Relaxed point defects in YPt2Sn (P63/mmc)

Each is one defect in a periodic cell, named by the atoms that it adds and removes. Nearby atoms may have rearranged, and its site needn't be the most stable one. Unless it was free, the lattice is the bulk crystal's, which may come from another functional.

One Y vacancy (Pt28Sn14Y13), relaxed in r2SCAN:
55
Lattice="4.5257 0 -9.0967 2.2628 11.758 0 9.0513 -7.8387 0" pbc="T T T"
Sn 11.369 -3.956 -8.96
Sn 4.525 0.063 -8.958
Sn 6.727 3.884 -8.941
Pt 9.076 -2.638 -8.298
Pt 13.573 -2.546 -8.282
Pt 6.847 1.268 -8.291
Pt 11.316 1.306 -8.309
Pt 9.018 5.212 -8.305
Pt 13.519 5.19 -8.279
Pt 6.794 9.174 -8.302
Y 6.82 -1.337 -6.823
Y 11.304 -1.278 -6.822
Y 9.079 2.606 -6.831
Y 13.559 2.591 -6.821
Y 11.271 6.52 -6.815
Y 6.8 6.571 -6.82
Pt 11.257 -6.568 -5.353
Pt 6.848 1.27 -5.364
Pt 4.527 5.293 -5.36
Pt 9.075 -2.636 -5.336
Pt 11.314 1.303 -5.347
Pt 9.019 5.21 -5.338
Pt 6.793 9.175 -5.342
Sn 11.371 -3.953 -4.704
Sn 4.53 0.063 -4.689
Sn 6.728 3.883 -4.686
Sn 6.785 -3.923 -4.534
Sn 9.051 -0.009 -4.535
Sn 11.305 3.921 -4.546
Sn 4.535 7.844 -4.536
Pt 4.518 2.611 -3.766
Pt 9.057 -5.215 -3.729
Pt 6.779 -1.31 -3.739
Pt 11.311 -1.32 -3.731
Pt 9.037 2.625 -3.735
Pt 6.796 6.515 -3.735
Pt 4.541 10.463 -3.731
Y 4.536 -2.607 -2.272
Y 9.065 -2.636 -2.257
Y 2.262 1.32 -2.274
Y 6.775 1.312 -2.295
Y 11.313 1.319 -2.273
Y 4.512 5.202 -2.29
Y 9.052 5.225 -2.257
Pt 9.055 -5.228 -0.784
Pt 2.248 -1.303 -0.81
Pt 6.793 -1.319 -0.818
Pt 4.513 2.618 -0.826
Pt 9.058 2.619 -0.817
Pt 2.275 6.516 -0.81
Pt 6.792 6.544 -0.809
Sn 4.528 -0.015 -0.002
Sn 9.063 0.004 -0.009
Sn 6.779 3.927 -0.002
Sn 4.525 7.839 -0.024
